Relaxed structures from a DFT study of SiBr3 adsorbed on Si-terminated C49-TiSi2(021) (axes a < c < b)

They can include metastable forms and reference structures, such as a clean host or a free molecule. Learned potentials proposed many of the starting structures, and made any amorphous part.

A slab (Br3Si61Ti30), relaxed in rev-vdW-DF2 with the first 50 atoms held:
94
Lattice="11.7086 0 0 -1.6479 11.592 0 0 0 25" pbc="T T F"
Si 1.822 2.099 6
Si 10.859 4.418 6
Si 8.188 6.736 6
Si 5.517 9.055 6
Si 2.845 11.373 6
Si 8.806 2.053 6.371
Si 6.135 4.371 6.371
Si 3.464 6.689 6.371
Si 0.793 9.008 6.371
Si 9.83 11.326 6.371
Ti 7.108 0.096 7.026
Ti 4.437 2.414 7.026
Ti 1.766 4.732 7.026
Ti -0.906 7.051 7.026
Ti 8.132 9.369 7.026
Ti 11.299 2.226 7.299
Ti 8.627 4.544 7.299
Ti 5.956 6.863 7.299
Ti 3.285 9.181 7.299
Ti 0.614 11.499 7.299
Si 9.6 0.269 7.954
Si 6.929 2.587 7.954
Si 4.258 4.906 7.954
Si 1.586 7.224 7.954
Si -1.085 9.543 7.954
Si 4.876 0.222 8.325
Si 2.205 2.541 8.325
Si -0.466 4.859 8.325
Si 8.571 7.177 8.325
Si 5.9 9.496 8.325
Si 0.732 0.844 9.162
Si 9.77 3.162 9.162
Si 7.098 5.481 9.162
Si 4.427 7.799 9.162
Si 1.756 10.117 9.162
Si 7.717 0.797 9.533
Si 5.045 3.115 9.533
Si 2.374 5.434 9.533
Si -0.297 7.752 9.533
Si 8.74 10.07 9.533
Ti 3.347 1.158 10.188
Ti 0.676 3.477 10.188
Ti 9.713 5.795 10.188
Ti 7.042 8.114 10.188
Ti 4.371 10.432 10.188
Ti 10.209 0.97 10.46
Ti 7.538 3.289 10.46
Ti 4.866 5.607 10.46
Ti 2.195 7.926 10.46
Ti -0.476 10.244 10.46
Si 5.844 1.335 11.131
Si 3.177 3.657 11.132
Si 9.54 8.296 11.132
Si 6.866 10.611 11.131
Si 0.504 5.977 11.164
Si 1.147 1.316 11.505
Si 10.152 3.603 11.483
Si 7.507 5.958 11.505
Si 4.839 8.277 11.511
Si 2.172 10.592 11.511
Si 8.699 1.929 12.325
Si 6.03 4.261 12.319
Si 3.37 6.58 12.319
Si 0.698 8.899 12.319
Si 9.736 11.207 12.319
Si 3.936 1.819 12.796
Si 7.613 8.789 12.796
Si 4.949 11.098 12.803
Si 1.283 4.13 12.863
Si 10.274 6.489 12.863
Ti 11.249 2.139 13.305
Ti 8.548 4.482 13.305
Ti 5.915 6.806 13.327
Ti 3.239 9.129 13.342
Ti 0.563 11.451 13.327
Ti 6.462 2.046 13.611
Ti 3.789 4.364 13.618
Ti 1.142 6.712 13.633
Ti 10.153 9.002 13.618
Ti 7.482 11.322 13.611
Si 11.045 4.632 14.232
Si 4.801 0.126 14.364
Si 2.16 2.401 14.368
Si 8.439 7.113 14.368
Si 5.815 9.408 14.364
Si 8.898 2.158 14.639
Si 6.22 4.461 14.635
Si 3.583 6.784 14.626
Si 0.87 9.139 14.626
Si 9.907 11.423 14.635
Si -0.491 4.83 16.56
Br 0.935 6.476 17.156
Br 0.242 2.945 17.529
Br 9.248 5.288 17.529

A slab (Br3Si61Ti30), relaxed in rev-vdW-DF2 with the first 50 atoms held:
94
Lattice="11.7086 0 0 -1.6479 11.592 0 0 0 25" pbc="T T F"
Si 1.822 2.099 6
Si 10.859 4.418 6
Si 8.188 6.736 6
Si 5.517 9.055 6
Si 2.845 11.373 6
Si 8.806 2.053 6.371
Si 6.135 4.371 6.371
Si 3.464 6.689 6.371
Si 0.793 9.008 6.371
Si 9.83 11.326 6.371
Ti 7.108 0.096 7.026
Ti 4.437 2.414 7.026
Ti 1.766 4.732 7.026
Ti -0.906 7.051 7.026
Ti 8.132 9.369 7.026
Ti 11.299 2.226 7.299
Ti 8.627 4.544 7.299
Ti 5.956 6.863 7.299
Ti 3.285 9.181 7.299
Ti 0.614 11.499 7.299
Si 9.6 0.269 7.954
Si 6.929 2.587 7.954
Si 4.258 4.906 7.954
Si 1.586 7.224 7.954
Si -1.085 9.543 7.954
Si 4.876 0.222 8.325
Si 2.205 2.541 8.325
Si -0.466 4.859 8.325
Si 8.571 7.177 8.325
Si 5.9 9.496 8.325
Si 0.732 0.844 9.162
Si 9.77 3.162 9.162
Si 7.098 5.481 9.162
Si 4.427 7.799 9.162
Si 1.756 10.117 9.162
Si 7.717 0.797 9.533
Si 5.045 3.115 9.533
Si 2.374 5.434 9.533
Si -0.297 7.752 9.533
Si 8.74 10.07 9.533
Ti 3.347 1.158 10.188
Ti 0.676 3.477 10.188
Ti 9.713 5.795 10.188
Ti 7.042 8.114 10.188
Ti 4.371 10.432 10.188
Ti 10.209 0.97 10.46
Ti 7.538 3.289 10.46
Ti 4.866 5.607 10.46
Ti 2.195 7.926 10.46
Ti -0.476 10.244 10.46
Si 5.844 1.34 11.135
Si 3.173 3.657 11.132
Si 0.502 5.974 11.133
Si 9.541 8.293 11.135
Si 6.866 10.61 11.151
Si 1.15 1.327 11.512
Si 10.189 3.644 11.512
Si 7.513 5.952 11.509
Si 4.816 8.247 11.488
Si 2.164 10.594 11.509
Si 8.715 1.953 12.316
Si 6.043 4.252 12.324
Si 3.36 6.569 12.318
Si 0.688 8.899 12.324
Si 9.745 11.222 12.316
Si 3.918 1.834 12.802
Si 1.259 4.148 12.806
Si 10.301 6.456 12.803
Si 7.644 8.775 12.851
Si 4.94 11.122 12.852
Ti 11.26 2.181 13.333
Ti 8.583 4.488 13.332
Ti 5.91 6.787 13.313
Ti 3.216 9.125 13.313
Ti 0.565 11.448 13.332
Ti 6.459 2.043 13.619
Ti 3.792 4.374 13.617
Ti 1.125 6.689 13.617
Ti 10.151 9.001 13.619
Ti 7.508 11.349 13.576
Si 5.724 9.293 14.27
Si 4.747 0.136 14.354
Si 2.121 2.458 14.365
Si -0.536 4.763 14.365
Si 8.503 7.038 14.354
Si 8.895 2.149 14.631
Si 6.217 4.468 14.641
Si 3.558 6.798 14.64
Si 0.877 9.102 14.641
Si 9.913 11.427 14.631
Si 5.9 9.496 16.618
Br 7.944 9.12 17.451
Br 5.224 11.461 17.452
Br 4.558 7.936 17.566

A slab (Br3Si61Ti30), relaxed in rev-vdW-DF2 with the first 50 atoms held:
94
Lattice="11.7086 0 0 -1.6479 11.592 0 0 0 25" pbc="T T F"
Si 1.822 2.099 6
Si 10.859 4.418 6
Si 8.188 6.736 6
Si 5.517 9.055 6
Si 2.845 11.373 6
Si 8.806 2.053 6.371
Si 6.135 4.371 6.371
Si 3.464 6.689 6.371
Si 0.793 9.008 6.371
Si 9.83 11.326 6.371
Ti 7.108 0.096 7.026
Ti 4.437 2.414 7.026
Ti 1.766 4.732 7.026
Ti -0.906 7.051 7.026
Ti 8.132 9.369 7.026
Ti 11.299 2.226 7.299
Ti 8.627 4.544 7.299
Ti 5.956 6.863 7.299
Ti 3.285 9.181 7.299
Ti 0.614 11.499 7.299
Si 9.6 0.269 7.954
Si 6.929 2.587 7.954
Si 4.258 4.906 7.954
Si 1.586 7.224 7.954
Si -1.085 9.543 7.954
Si 4.876 0.222 8.325
Si 2.205 2.541 8.325
Si -0.466 4.859 8.325
Si 8.571 7.177 8.325
Si 5.9 9.496 8.325
Si 0.732 0.844 9.162
Si 9.77 3.162 9.162
Si 7.098 5.481 9.162
Si 4.427 7.799 9.162
Si 1.756 10.117 9.162
Si 7.717 0.797 9.533
Si 5.045 3.115 9.533
Si 2.374 5.434 9.533
Si -0.297 7.752 9.533
Si 8.74 10.07 9.533
Ti 3.347 1.158 10.188
Ti 0.676 3.477 10.188
Ti 9.713 5.795 10.188
Ti 7.042 8.114 10.188
Ti 4.371 10.432 10.188
Ti 10.209 0.97 10.46
Ti 7.538 3.289 10.46
Ti 4.866 5.607 10.46
Ti 2.195 7.926 10.46
Ti -0.476 10.244 10.46
Si 5.844 1.34 11.135
Si 3.172 3.657 11.132
Si 0.502 5.974 11.132
Si 9.541 8.293 11.135
Si 6.866 10.61 11.15
Si 1.15 1.327 11.511
Si 10.189 3.643 11.512
Si 7.513 5.952 11.509
Si 4.816 8.247 11.487
Si 2.164 10.594 11.509
Si 8.715 1.953 12.317
Si 6.043 4.252 12.324
Si 3.36 6.569 12.318
Si 0.688 8.899 12.324
Si 9.745 11.222 12.316
Si 3.918 1.834 12.801
Si 1.258 4.148 12.806
Si 10.301 6.456 12.803
Si 7.645 8.775 12.851
Si 4.941 11.122 12.851
Ti 11.259 2.181 13.333
Ti 8.583 4.488 13.333
Ti 5.911 6.787 13.313
Ti 3.216 9.125 13.314
Ti 0.565 11.448 13.332
Ti 6.459 2.043 13.619
Ti 3.792 4.374 13.617
Ti 1.125 6.689 13.617
Ti 10.151 9.001 13.619
Ti 7.508 11.348 13.576
Si 5.724 9.294 14.27
Si 4.747 0.137 14.353
Si 2.121 2.458 14.364
Si -0.536 4.764 14.364
Si 8.503 7.039 14.355
Si 8.894 2.148 14.631
Si 6.216 4.467 14.641
Si 3.559 6.799 14.64
Si 0.877 9.102 14.641
Si 9.913 11.427 14.631
Si 5.899 9.501 16.616
Br 7.945 9.137 17.452
Br 5.21 11.461 17.452
Br 4.567 7.931 17.564

A slab (Br3Si61Ti30), relaxed in rev-vdW-DF2 with the first 50 atoms held:
94
Lattice="11.7086 0 0 -1.6479 11.592 0 0 0 25" pbc="T T F"
Si 1.822 2.099 6
Si 10.859 4.418 6
Si 8.188 6.736 6
Si 5.517 9.055 6
Si 2.845 11.373 6
Si 8.806 2.053 6.371
Si 6.135 4.371 6.371
Si 3.464 6.689 6.371
Si 0.793 9.008 6.371
Si 9.83 11.326 6.371
Ti 7.108 0.096 7.026
Ti 4.437 2.414 7.026
Ti 1.766 4.732 7.026
Ti -0.906 7.051 7.026
Ti 8.132 9.369 7.026
Ti 11.299 2.226 7.299
Ti 8.627 4.544 7.299
Ti 5.956 6.863 7.299
Ti 3.285 9.181 7.299
Ti 0.614 11.499 7.299
Si 9.6 0.269 7.954
Si 6.929 2.587 7.954
Si 4.258 4.906 7.954
Si 1.586 7.224 7.954
Si -1.085 9.543 7.954
Si 4.876 0.222 8.325
Si 2.205 2.541 8.325
Si -0.466 4.859 8.325
Si 8.571 7.177 8.325
Si 5.9 9.496 8.325
Si 0.732 0.844 9.162
Si 9.77 3.162 9.162
Si 7.098 5.481 9.162
Si 4.427 7.799 9.162
Si 1.756 10.117 9.162
Si 7.717 0.797 9.533
Si 5.045 3.115 9.533
Si 2.374 5.434 9.533
Si -0.297 7.752 9.533
Si 8.74 10.07 9.533
Ti 3.347 1.158 10.188
Ti 0.676 3.477 10.188
Ti 9.713 5.795 10.188
Ti 7.042 8.114 10.188
Ti 4.371 10.432 10.188
Ti 10.209 0.97 10.46
Ti 7.538 3.289 10.46
Ti 4.866 5.607 10.46
Ti 2.195 7.926 10.46
Ti -0.476 10.244 10.46
Si 5.848 1.338 11.14
Si 3.174 3.653 11.132
Si 0.499 5.972 11.132
Si 9.536 8.295 11.138
Si 6.868 10.617 11.129
Si 1.149 1.321 11.516
Si 10.182 3.639 11.515
Si 7.515 5.953 11.516
Si 4.822 8.252 11.499
Si 2.166 10.597 11.517
Si 8.714 1.963 12.337
Si 6.042 4.253 12.319
Si 3.361 6.57 12.327
Si 0.689 8.899 12.324
Si 9.742 11.217 12.322
Si 3.918 1.832 12.806
Si 1.262 4.143 12.802
Si 10.295 6.466 12.792
Si 7.615 8.791 12.841
Si 4.954 11.088 12.846
Ti 11.254 2.18 13.328
Ti 8.585 4.488 13.336
Ti 5.912 6.784 13.335
Ti 3.217 9.121 13.331
Ti 0.558 11.443 13.348
Ti 6.482 2.035 13.608
Ti 3.793 4.364 13.614
Ti 1.115 6.679 13.613
Ti 10.147 9.006 13.622
Ti 7.492 11.379 13.607
Si 4.762 0.145 14.348
Si -0.557 4.76 14.334
Si 8.498 7.048 14.343
Si 5.716 9.259 14.336
Si 2.122 2.449 14.363
Si 6.223 4.437 14.638
Si 3.537 6.777 14.644
Si 0.871 9.09 14.64
Si 9.896 11.45 14.641
Si 8.883 2.081 14.775
Si 6.843 10.649 15.978
Br 9.389 2.686 16.937
Br 8.122 9.382 17.356
Br 5.219 11.394 17.362
